Relaxed structures: amorphous SiO2/HfO2 with an oxide layer of 75% Nd and 25% Ge

Each slab has the added oxide between SiO2 below and HfO2 above. Learned potentials melted, quenched and relaxed it. DFT then relaxed only its middle, for up to 12 steps.

A slab (Ge2Hf24Nd6O109Si24), relaxed in r2SCAN:
165
Lattice="10.5 0 0 0 10.5 0 0 0 30" pbc="T T F"
O 9.739 0.756 5.491
O 1.187 9.284 5.62
O 9.006 8.667 5.818
O 8.738 3.546 5.917
O 8.251 6.157 5.902
Si 10.173 9.781 6.077
O 3.973 8.956 6.22
O 6.047 0.08 6.335
O 2.245 6.961 6.277
Si 9.345 2.083 6.401
O 5.645 2.652 6.427
O 3.972 4.904 6.426
O 6.487 8.022 6.489
Si 2.411 8.58 6.492
Si 8.047 7.609 6.616
Si 8.325 4.835 6.839
O 3.032 2.526 6.945
Si 5.438 9.182 6.895
Si 6.451 1.424 7.139
O 0.265 2.458 7.067
Si 4.377 3.445 7.059
Si 2.793 5.747 7.206
O 8.058 1.578 7.261
Si 1.647 2.975 7.7
O 1.712 4.614 7.677
O 6.914 4.845 7.686
O 10.213 9.863 7.698
O 9.506 5.06 7.952
O 2.159 9.079 8.028
O 8.411 7.379 8.225
O 3.34 6.514 8.518
O 5.422 9.258 8.538
O 4.755 3.789 8.619
O 0.404 7.352 8.621
Si 0.667 8.96 8.642
O 5.941 1.275 8.672
Si 9.608 6.411 8.85
O 1.731 2.239 9.129
Si 6.05 4.673 9.067
Si 5.274 0.06 9.483
O 3.726 0.469 9.707
O 5.645 6.073 9.7
Si 4.116 6.607 9.946
O 6.992 3.804 10.044
Si 2.7 1.577 10.238
O 0.528 9.469 10.166
O 9.191 6.267 10.44
O 4.201 7.962 10.751
O 6.156 10.464 10.821
O 3.473 2.844 10.866
O 3.45 5.518 10.986
O 1.818 0.882 11.404
O 1.207 4.245 11.369
O 9.239 3.339 11.509
Si 7.628 3.59 11.485
Si 2.814 4.157 11.516
Si 1.06 9.945 11.619
Si 8.687 6.272 11.99
Si 6.268 0.762 12.235
O 6.929 2.297 12.165
O 7.489 5.091 12.232
Si 10.456 4.041 12.387
O 1.978 8.856 12.403
O 8.181 7.661 12.665
O 4.806 0.752 12.841
O 9.895 5.557 12.85
O 10.489 10.208 12.805
Nd 4.119 7.995 12.979
O 7.488 10.428 13
O 3.218 3.918 13.079
O 0.249 3.142 13.651
Si 7.638 8.908 13.716
O 4.913 5.844 13.887
O 2.327 6.305 13.991
Si 3.466 5.17 14.144
Nd 9.303 1.345 14.235
O 6.144 8.508 14.185
Hf 1.252 9.276 14.399
Nd 3.572 1.672 14.544
O 3.211 9.622 14.764
Nd 7.092 5.083 14.856
O 8.679 9.194 14.886
O 7.731 2.892 14.952
O 0.542 0.309 15.368
O 5.504 1.074 15.485
O 3.49 4.269 15.493
O 0.472 8.196 15.82
Nd 0.624 5.844 15.863
O 8.784 6.101 16.012
Nd 5.026 9.291 16.311
O 8.588 0.868 16.532
O 0.842 3.663 16.498
Hf 6.856 1.995 16.578
O 6.046 6.645 16.592
O 3.206 6.766 16.615
O 5.988 3.869 16.66
Hf 9.734 9.702 16.749
O 2.82 1.404 16.826
Hf 4.502 5.266 17.062
Ge 1.977 2.86 17.45
Hf 7.703 6.788 17.677
O 6.004 0.282 17.801
O 8.45 8.718 17.957
O 3.379 3.81 18.07
O 3.494 9.204 18.145
O 0.948 6.168 18.177
O 0.686 9.871 18.288
O 7.877 5.002 18.481
Hf 2.749 7.346 18.497
Hf 2.538 0.458 18.821
O 1.501 2.175 18.989
O 4.08 5.952 18.986
O 7 2.283 19.077
O 6.634 7.392 19.3
Ge 5.792 0.986 19.385
O 4.193 1.709 19.611
Hf 3.784 4.006 20.072
Hf 7.506 3.979 20.07
Hf 0.349 5.946 20.078
O 9.481 7.528 20.14
O 1.644 7.566 20.189
Hf 7.672 8.729 20.181
Hf 0.342 9.174 20.201
O 6.137 10.205 20.504
O 5.664 4.547 20.571
O 2.103 4.882 20.613
O 9.143 10.15 20.609
O 2.027 10.285 20.594
O 9.267 4.801 20.673
O 0.418 3.597 22.287
O 3.943 3.598 22.289
O 7.431 3.596 22.292
O 0.433 8.848 22.285
O 3.953 8.85 22.282
O 7.443 8.847 22.287
O 0.434 0.876 22.478
O 3.938 0.877 22.476
O 7.437 0.877 22.485
O 0.435 6.123 22.485
O 3.941 6.125 22.486
O 7.437 6.126 22.491
Hf 2.186 5.017 22.769
Hf 5.688 5.012 22.778
Hf 9.183 5.011 22.776
Hf 2.187 10.267 22.762
Hf 5.689 10.262 22.766
Hf 9.184 10.262 22.768
Hf 0.43 2.349 23.87
Hf 3.935 2.348 23.87
Hf 7.433 2.349 23.878
Hf 0.439 7.601 23.871
Hf 3.944 7.603 23.87
Hf 7.441 7.603 23.877
O 2.177 3.647 24.237
O 2.194 8.901 24.234
O 5.694 8.899 24.245
O 9.189 8.898 24.248
O 2.184 1.208 24.288
O 5.68 1.202 24.293
O 9.185 1.203 24.295
O 5.682 3.645 24.255
O 9.176 3.646 24.253
O 2.19 6.461 24.294
O 5.688 6.457 24.302
O 9.192 6.455 24.299

A slab (Ge2Hf24Nd6O109Si24), relaxed in r2SCAN:
165
Lattice="10.5 0 0 0 10.5 0 0 0 29" pbc="T T F"
O 0.157 7.94 5.141
O 8.508 2.124 5.174
O 2.84 7.321 5.224
O 8 7.351 5.184
O 0.565 1.267 5.328
O 2.162 9.77 5.338
O 5.884 2.443 5.413
O 5.411 6.386 5.389
O 3.276 1.653 5.544
O 7.429 4.682 5.542
O 9.048 9.944 5.539
Si 1.643 8.293 5.721
Si 9.534 1 5.807
Si 7.337 3.072 5.847
Si 9.2 8.319 5.79
Si 6.974 6.236 5.86
Si 1.981 0.748 5.953
Si 3.934 6.487 6.083
O 3.195 5.057 6.308
Si 4.66 1.943 6.363
O 4.979 0.571 7.179
O 1.437 8.235 7.318
O 9.583 1.3 7.41
O 9.196 7.953 7.393
O 7.467 2.858 7.455
O 4.41 3.12 7.452
O 7.012 6.582 7.461
O 4.149 7.168 7.525
O 1.915 0.639 7.599
Si 3.121 4.091 7.596
O 1.792 3.168 7.728
O 7.395 0.229 8.025
Si 8.22 1.629 8.213
Si 5.835 0.018 8.432
Si 8.152 7.243 8.422
Si 1.863 1.843 8.69
O 5.357 9.054 8.839
O 1.102 6.335 8.903
Si 1.497 7.908 8.887
O 3.287 4.898 8.983
Si 4.416 7.748 8.979
O 8.979 5.959 9.052
O 3.232 1.924 9.534
O 2.96 8.197 9.525
O 5.667 1.064 9.684
O 7.634 8.115 9.662
O 8.402 2.039 9.75
Si 10.41 5.705 9.758
O 0.748 1.727 9.86
O 5.063 6.56 9.876
O 0.448 8.59 9.94
O 5.261 3.726 10.042
O 0.229 4.172 10.025
Si 4.654 2.213 10.202
Si 4.362 5.105 10.191
Si 0.604 2.916 10.975
Si 8.389 2.014 11.345
O 10.35 6.381 11.255
Si 7.547 7.973 11.3
Si 0.057 8.041 11.446
O 3.737 5.147 11.655
O 4.457 2.015 11.81
O 7.236 6.494 11.784
O 9.024 8.471 11.827
O 9.722 2.779 11.865
O 8.341 0.563 11.979
O 1.777 3.027 12.021
O 7.233 2.95 12.023
O 6.598 9.132 11.982
O 0.927 8.433 12.68
Nd 8.56 5.074 12.785
Ge 5.762 2.412 12.9
Si 7.343 10.228 12.948
Hf 3.012 4.082 13.18
O 6.226 0.837 13.547
O 5.197 3.785 13.718
O 1.72 5.368 13.771
O 9.219 6.512 14.348
O 7.926 9.652 14.303
Nd 10.159 8.672 14.547
O 7.619 4.6 14.941
O 1.074 10.374 15.025
O 3.655 1.07 15.2
O 3.274 4 15.27
Nd 5.638 9.915 15.622
O 10.378 4.341 15.726
Nd 5.444 5.426 15.679
Ge 8.99 5.409 15.738
Si 2.465 0.09 15.764
Hf 1.774 5.396 15.763
O 3.424 6.578 16.002
O 6.456 7.505 15.992
O 3.421 9.256 16.006
O 0.573 7.095 16.151
Nd 3.71 2.497 17.122
O 2.003 0.899 17.176
O 5.656 1.064 17.295
Nd 0.001 2.312 17.346
O 8.667 6.163 17.312
O 8.574 0.944 17.481
O 5.679 3.842 17.491
O 1.793 3.952 17.46
Hf 3.514 7.869 17.576
O 8.603 3.59 17.664
O 8.88 8.707 17.733
O 5.401 9 17.745
O 1.697 8.947 17.818
Hf 7.038 7.602 17.955
Hf 7.131 2.234 18.062
O 5.054 6.469 18.102
Hf 0.17 7.619 18.077
O 2.168 6.542 18.39
O 0.123 0.84 19.168
O 3.635 0.985 19.215
Hf 8.806 4.878 19.191
Hf 8.859 10.214 19.175
Hf 1.896 10.357 19.215
Hf 1.693 4.84 19.263
Hf 5.454 4.908 19.252
O 10.419 6.076 19.324
Hf 5.29 10.329 19.271
O 7.187 6.11 19.373
O 7.068 0.918 19.568
O 0.055 3.587 19.625
O 3.607 4.006 19.589
O 3.614 8.899 19.644
O 7.045 3.577 19.715
O 0.034 8.881 19.745
O 7.089 8.877 19.655
O 1.83 4.797 21.348
O 5.327 4.803 21.346
O 8.828 4.797 21.343
O 1.831 10.045 21.347
O 8.825 10.048 21.344
O 5.328 10.052 21.343
O 1.827 2.268 21.54
O 5.327 2.275 21.538
O 8.829 2.271 21.54
O 1.827 7.518 21.541
O 5.328 7.525 21.544
O 8.828 7.52 21.535
Hf 0.079 3.385 21.829
Hf 3.577 3.388 21.829
Hf 7.078 3.389 21.826
Hf 0.078 8.634 21.826
Hf 3.576 8.637 21.831
Hf 7.078 8.639 21.827
Hf 1.827 0.798 22.931
Hf 5.327 0.802 22.928
Hf 8.826 0.799 22.929
Hf 1.827 6.048 22.933
Hf 5.327 6.052 22.932
Hf 8.827 6.051 22.927
O 0.077 4.755 23.3
O 3.579 4.756 23.304
O 7.078 4.757 23.3
O 0.076 10.004 23.298
O 3.579 10.006 23.304
O 7.078 10.007 23.302
O 0.077 1.946 23.358
O 3.577 1.948 23.355
O 7.076 1.949 23.353
O 0.075 7.197 23.355
O 3.575 7.197 23.359
O 7.08 7.199 23.354

A slab (Ge2Hf24Nd6O109Si24), relaxed in r2SCAN:
165
Lattice="10.5 0 0 0 10.5 0 0 0 30" pbc="T T F"
O 2.934 7.616 5.393
O 2.021 5.082 5.546
O 2.283 10.496 5.761
O 10.009 3.853 5.911
O 4.697 5.555 5.951
Si 3.159 6.142 6.076
O 1.854 2.555 6.166
O 7.084 4.106 6.167
Si 1.091 3.98 6.344
Si 2.674 8.983 6.274
O 6.705 0.15 6.525
Si 2.622 1.268 6.744
O 4.266 1.364 6.732
O 9.384 10.019 6.721
Si 8.585 3.684 6.758
Si 6.032 5.204 6.841
O 4.204 9.258 6.852
Si 5.177 0.056 7.131
O 8.49 2.088 7.102
O 6.965 6.523 7.094
O 1.292 8.655 7.106
Si 8.154 0.487 7.252
O 9.471 7.399 7.324
Si 10.236 8.835 7.517
O 2.877 6.383 7.664
O 1.141 4.42 7.911
O 8.774 4.814 7.938
Si 8.352 6.4 7.957
O 2.164 1.002 8.304
O 5.543 4.683 8.314
Si 2.068 5.465 8.727
O 5.476 10.496 8.694
O 8.065 0.122 8.83
O 10.206 9.215 9.098
O 3.215 4.497 9.433
O 5.24 2.549 9.462
O 7.997 6.716 9.505
Si 4.79 4.112 9.56
O 1.2 6.207 9.849
Si 5.19 0.998 9.901
Si 2.204 0.941 9.976
Si 9.01 9.924 9.951
O 3.715 0.746 10.425
O 1.55 10.101 10.648
O 1.712 2.313 10.793
O 8.126 8.913 10.806
O 5.433 4.817 10.901
Si 7.543 7.419 10.893
O 9.609 0.41 11.078
O 6.213 0.57 11.064
O 5.911 7.542 11.077
O 3.648 8.778 11.321
Si 1.142 6.117 11.473
O 4.021 2.977 11.775
Si 2.139 9.113 11.8
Si 2.433 3.236 11.943
O 2.207 4.908 11.909
O 1.432 7.639 11.986
O 6.694 2.89 12.066
Si 5.37 3.783 12.145
O 10.274 5.579 12.103
Si 4.796 8.049 12.136
O 8.033 6.761 12.26
Si 6.612 1.327 12.417
Si 9.497 0.479 12.708
O 7.986 0.9 13.034
O 10.385 1.762 13.131
O 4.23 6.863 13.086
O 5.645 8.946 13.245
O 2.177 9.95 13.187
O 2.275 2.994 13.539
O 5.559 1.072 13.622
O 5.303 4.32 13.651
O 9.738 9.725 13.68
Ge 9.647 5.567 13.758
Nd 6.479 6.374 13.791
O 8.171 4.724 14.155
Nd 3.203 5.148 14.393
Si 5.616 10.124 14.416
O 0.391 4.598 14.614
O 9.796 7.084 14.634
Hf 0.583 2.561 14.701
Ge 2.497 9.959 14.914
Hf 8.691 8.805 15.195
O 6.993 9.993 15.229
O 4.214 10.14 15.212
O 1.825 1.017 15.598
O 7.298 7.39 15.592
O 1.903 8.599 15.731
Nd 6.922 3.565 15.787
O 9.775 2.092 16.096
O 5.311 5.326 16.067
O 2.406 5.27 16.372
Nd 0.772 6.864 16.626
O 5.001 8.231 17.021
O 9.466 8.761 16.963
O 4 2.4 17.236
Hf 6.253 6.704 17.188
O 7.707 5.005 17.346
O 7.288 2.083 17.393
Hf 2.279 1.413 17.61
Hf 9.175 1.627 17.947
Nd 3.62 4.629 18.292
O 3.32 10.398 18.317
O 2.28 7.116 18.44
O 0.526 0.681 18.499
O 1.755 3.171 18.464
Nd 5.473 1.264 18.57
Hf 3.849 8.455 18.607
O 10.165 6.564 18.69
O 8.31 0.022 18.777
O 9.653 3.355 18.844
O 5.025 6.557 18.93
O 7.576 7.114 18.859
Hf 8.938 8.678 19.029
Hf 8.741 5.119 19.077
O 5.379 3.495 19.424
O 5.463 9.224 19.741
O 0.223 8.702 20.005
Hf 1.276 6.807 20.197
Hf 0.857 3.359 20.276
O 2.387 5.008 20.359
Hf 6.196 7.306 20.449
Hf 0.724 0.13 20.531
O 2.132 1.615 20.601
O 3.043 8.133 20.627
O 7.663 4.589 20.656
O 4.837 1.305 20.805
O 10.01 1.675 20.846
O 10.266 5.093 20.754
O 7.817 8.883 20.786
Hf 5.932 3.569 21.301
O 5.124 5.639 21.522
Hf 6.03 10.338 21.536
O 7.109 1.879 21.607
O 7.543 6.77 21.938
O 5.513 8.295 22.136
O 1.986 10.103 22.134
O 1.621 3.459 22.26
O 1.84 6.719 22.274
O 9.997 10.078 22.258
Hf 3.197 1.467 22.396
Hf 8.803 1.324 22.549
O 4.246 3.285 22.549
Hf 8.836 5.147 22.514
O 9.883 6.937 22.512
Hf 3.14 5.08 22.574
Hf 3.428 8.504 22.583
O 9.492 3.243 22.753
O 4.424 10.428 22.821
Hf 8.499 8.447 22.919
O 7.496 10.24 22.917
O 6.927 4.66 23.294
Hf 6.054 6.524 23.373
O 4.058 6.67 23.634
Hf 0.804 10.177 23.847
Hf 0.628 3.292 23.954
Hf 0.743 6.83 23.973
O 2.017 1.508 24.059
O 10.012 1.327 24.241
O 2.097 8.555 24.213
O 2.009 4.934 24.282
O 10.033 5.117 24.294
O 7.329 7.65 24.324
O 10.07 8.587 24.398

A slab (Ge2Hf24Nd6O109Si24), relaxed in r2SCAN:
165
Lattice="10.5 0 0 0 10.5 0 0 0 30" pbc="T T F"
O 0.076 7.246 5.439
O 2.615 6.814 5.615
O 3.907 4.44 6.02
O 7.717 6.801 5.969
O 5.443 2.107 6.106
O 1.752 9.341 6.081
O 6.523 4.466 6.157
Si 1.427 7.761 6.191
O 3.986 0.092 6.266
O 5.176 6.732 6.258
Si 3.738 6.014 6.448
Si 9.23 7.217 6.369
O 6.92 10.473 6.451
Si 5.208 3.607 6.583
O 9.103 8.836 6.554
Si 6.545 5.991 6.725
Si 5.449 0.635 6.785
Si 2.524 10.424 7.013
O 1.488 1.186 7.239
Si 8.323 10.082 7.222
O 9.348 0.839 7.424
O 9.539 5.99 7.413
O 10.342 3.313 7.453
O 1.266 7.563 7.808
Si 0.108 1.765 7.933
O 3.376 6.123 8.033
O 5.057 3.62 8.199
Si 10.142 4.735 8.233
O 5.37 0.556 8.405
O 6.45 5.825 8.375
O 2.964 9.984 8.532
O 7.96 9.428 8.649
O 1.083 5.178 8.844
Si 2.001 6.512 8.804
Si 5.653 4.68 9.263
Si 4.172 0.146 9.411
O 0.578 1.843 9.488
O 9.356 4.544 9.641
O 3.209 1.175 10.21
O 4.312 4.867 10.156
O 2.307 7.131 10.246
Si 7.804 9.991 10.225
O 6.766 4.22 10.302
Si 1.781 1.851 10.574
O 4.683 9.61 10.569
O 9.35 10.296 10.647
O 6.94 0.808 10.78
O 10.354 6.702 10.921
O 7.138 8.693 10.953
O 2.348 3.263 11.085
Si 9.776 5.175 11.108
Si 3.844 3.853 11.329
Si 1.214 7.415 11.41
O 4.959 2.668 11.478
O 4.972 7.109 11.513
Si 5.597 8.602 11.516
O 1.034 9.036 11.475
O 1.013 1.077 11.83
Si 0.013 10.244 11.755
Si 7.17 4.447 11.857
O 8.396 5.463 11.905
Si 6.299 1.81 11.992
O 0.129 4.238 12.057
O 7.469 2.917 12.34
O 3.654 4.866 12.58
O 6.114 5.169 12.809
Si 4.764 6.072 12.796
O 1.689 6.917 12.85
O 5.656 9.064 13.05
O 9.771 10.123 13.184
O 5.8 1.098 13.311
Nd 3.828 0.036 13.711
Nd 0.607 3.093 13.939
O 4.477 6.872 14.122
O 2.876 2.214 14.228
Nd 7.512 8.606 14.512
O 10.199 7.997 14.637
Hf 1.071 6.442 14.651
Si 10.386 9.621 14.668
O 1.365 10.199 14.814
O 2.105 4.635 14.981
O 10.052 5.155 15.071
Ge 3.46 3.546 15.234
O 5.01 4.335 15.367
O 7.371 6.577 15.361
O 9.129 10.08 15.617
O 0.183 2.119 15.94
O 2.3 7.374 15.883
O 4.003 10.422 15.857
O 7.761 3.38 16.197
Hf 8.448 5.217 16.287
Nd 5.075 6.679 16.255
O 6.144 8.767 16.312
O 6.395 1.328 16.743
Nd 2.038 0.906 16.791
O 3.678 2.774 16.84
Nd 8.859 1.434 16.966
Hf 5.804 3.253 17.026
Hf 5.403 10.277 17.308
O 6.357 5.167 17.512
Ge 1.95 7.686 17.562
O 1.246 9.285 17.782
O 0.7 6.639 18.102
O 8.916 5.332 18.208
O 3.559 7.231 18.178
O 3.759 0.235 18.42
O 10.499 0.878 18.633
O 6.913 10.354 18.999
O 6.118 3.132 19.054
O 6.962 7.199 19.067
Hf 7.144 5.212 19.449
O 0.646 3.775 19.516
O 8.537 2.967 19.672
Hf 0.037 5.608 19.674
Hf 0.434 9.599 19.698
O 9.242 8.64 19.96
Hf 7.015 1.642 20.173
Hf 10.318 2.173 20.209
Hf 3.654 6.992 20.234
Hf 7.228 8.65 20.212
O 2.212 8.674 20.153
O 4.924 8.692 20.31
Hf 3.589 10.243 20.283
O 1.611 0.645 20.649
O 5.263 5.794 20.581
O 1.869 6.014 20.626
O 8.746 5.701 20.691
O 8.802 0.711 20.765
O 5.232 0.846 20.781
O 0.035 2.055 22.334
O 3.525 2.055 22.334
O 7.031 2.05 22.332
O 0.038 7.302 22.315
O 3.521 7.303 22.316
O 7.031 7.297 22.313
O 0.033 4.773 22.527
O 3.533 4.774 22.527
O 7.033 4.768 22.518
O 0.036 10.027 22.517
O 3.531 10.027 22.517
O 7.033 10.023 22.511
Hf 1.783 0.646 22.814
Hf 5.283 0.64 22.809
Hf 8.784 0.64 22.81
Hf 1.783 5.89 22.806
Hf 5.284 5.884 22.801
Hf 8.783 5.884 22.801
Hf 0.033 3.303 23.921
Hf 3.533 3.304 23.921
Hf 7.033 3.301 23.917
Hf 7.033 8.549 23.897
Hf 0.035 8.55 23.902
Hf 3.531 8.552 23.902
O 1.782 2.008 24.297
O 5.283 2.005 24.287
O 8.783 2.003 24.289
O 5.286 4.45 24.34
O 8.779 4.448 24.339
O 1.783 4.452 24.34
O 1.781 7.258 24.28
O 5.281 7.256 24.267
O 8.784 7.253 24.269
O 1.783 9.7 24.334
O 5.285 9.696 24.329
O 8.782 9.693 24.327

A slab (Ge2Hf24Nd6O109Si24), relaxed in r2SCAN:
165
Lattice="10.5 0 0 0 10.5 0 0 0 29" pbc="T T F"
O 3.533 9.895 5.007
O 1.272 0.677 5.096
O 3.287 2.171 5.063
O 9.991 2.781 5.45
O 3.229 7.18 5.356
Si 2.821 0.724 5.61
O 2.45 4.68 5.574
O 9.232 0.253 5.799
O 5.011 3.895 5.751
Si 0.002 1.269 5.857
O 7.404 2.807 5.906
Si 3.462 3.5 5.97
Si 3.416 8.642 6.037
Si 2.376 6.126 6.268
Si 8.826 3.444 6.378
O 0.836 6.633 6.43
O 8.62 5.064 6.477
Si 6.089 3.212 6.754
O 1.993 8.897 6.833
O 7.237 9.408 6.925
O 4.726 8.61 6.971
Si 8.752 9.887 7.099
O 3.221 0.674 7.216
O 6.768 6.92 7.17
O 9.786 8.64 7.271
O 0.48 1.343 7.417
Si 0.744 7.982 7.36
O 5.498 1.942 7.576
O 3.233 3.182 7.569
Si 7.53 5.58 7.592
Si 6.188 8.374 7.588
O 6.457 4.384 7.805
O 3.021 6.167 7.783
O 9.069 2.975 7.92
Si 3.953 1.817 8.118
O 8.807 0.345 8.418
Si 9.789 1.639 8.477
O 1.146 7.565 8.934
O 8.182 5.781 9.073
O 6.12 8.781 9.129
Si 2.635 6.833 9.235
O 3.652 1.553 9.646
O 3.715 7.94 9.681
O 10.384 1.873 9.945
O 2.521 5.764 10.42
Si 5.119 8.406 10.365
Si 8.181 5.159 10.563
O 9.488 4.226 10.749
O 8.018 2.041 11.028
O 5.932 7.129 10.989
Si 9.537 2.643 11.079
O 6.88 4.337 11.095
Si 3.743 2.011 11.206
O 5.376 2.097 11.402
O 3.034 3.444 11.405
O 5.024 9.522 11.478
O 8.364 6.423 11.581
Si 6.761 2.844 11.75
Si 2.929 5.008 11.832
Nd 10.299 8.137 11.835
Si 7.059 7.311 12.124
O 3.134 0.928 12.192
O 4.393 5.402 12.442
O 7.749 8.73 12.4
O -0.001 10.281 12.354
O 10.187 2.442 12.533
O 2.039 8.303 12.588
O 1.827 5.408 12.92
Nd 6.255 10.484 13.14
Si 10.327 1.021 13.31
O 6.936 2.558 13.309
O 6.432 6.721 13.513
Hf 2.645 9.946 13.477
O 10.256 7.315 13.818
Si 5.01 5.898 13.874
O 1.214 1.067 14.185
O 9.004 1.008 14.282
Hf 1.677 6.889 14.295
O 4.423 9.874 14.337
O 3.884 6.804 14.621
O 5.482 4.652 14.781
O 2.983 3.093 15.099
O 2.026 8.867 15.194
O 7.302 9.706 15.171
Nd 8.089 3.163 15.266
Ge 1.545 2.266 15.526
O 8.918 5.162 15.503
Nd 8.378 7.375 15.475
Si 8.625 0.021 15.61
O 9.892 9.532 15.688
O 0.107 3.17 15.775
O 1.144 6.01 15.973
Hf 4.521 3.696 16.261
O 6.302 7.047 16.355
Nd 4.508 8.449 16.358
O 1.906 0.918 16.624
O 6.135 2.584 16.564
O 8.379 1.097 16.78
Hf 10.351 4.986 17.014
Hf 1.081 9.449 16.968
O 4.561 4.989 17.744
O 8.832 6.535 17.692
O 2.395 8.072 17.693
O 3.426 2.719 17.802
O 8.518 3.663 17.909
O 3.93 10.403 18.012
O 9.979 8.956 18.09
Hf 7.162 2.066 18.286
Ge 2.732 1.172 18.379
Nd 6.559 6.085 18.374
O 0.62 3.596 18.466
O 5.535 8.159 18.689
O 1.223 0.29 18.812
O 0.663 6.11 18.784
O 6.37 0.586 19.213
O 6.1 3.508 19.28
Hf 4.155 3.667 19.513
Hf 9.617 7.138 19.527
Hf 2.242 7.187 19.494
Hf 9.627 3.517 19.611
Hf 4.972 9.762 19.616
Hf 10.036 10.123 19.73
O 8.911 1.605 19.843
O 3.285 1.779 20.037
O 3.18 5.333 20.095
O 8.66 5.307 20.118
O 0.698 8.382 20.162
O 3.307 8.734 20.211
O 8.515 8.764 20.166
O 4.561 3.441 21.765
O 9.814 3.435 21.781
O 4.562 6.942 21.761
O 9.813 6.937 21.781
O 4.561 10.443 21.764
O 9.812 10.434 21.778
O 2.036 3.441 21.963
O 7.288 3.443 21.97
O 2.033 6.94 21.958
O 7.29 6.945 21.97
O 2.034 10.438 21.96
O 7.286 10.447 21.971
Hf 3.153 1.69 22.246
Hf 3.152 5.192 22.245
Hf 3.152 8.69 22.243
Hf 8.404 1.693 22.265
Hf 8.405 5.193 22.265
Hf 8.404 8.696 22.264
Hf 5.814 6.945 23.35
Hf 0.573 3.437 23.36
Hf 5.814 3.444 23.352
Hf 0.572 6.938 23.36
Hf 0.571 10.436 23.358
Hf 5.812 10.445 23.353
O 4.523 1.697 23.721
O 9.781 1.687 23.734
O 4.521 5.197 23.719
O 9.777 5.186 23.738
O 4.521 8.695 23.717
O 9.777 8.694 23.737
O 1.723 1.687 23.777
O 6.964 1.697 23.788
O 1.719 5.191 23.777
O 6.961 5.195 23.782
O 1.721 8.685 23.778
O 6.961 8.696 23.783
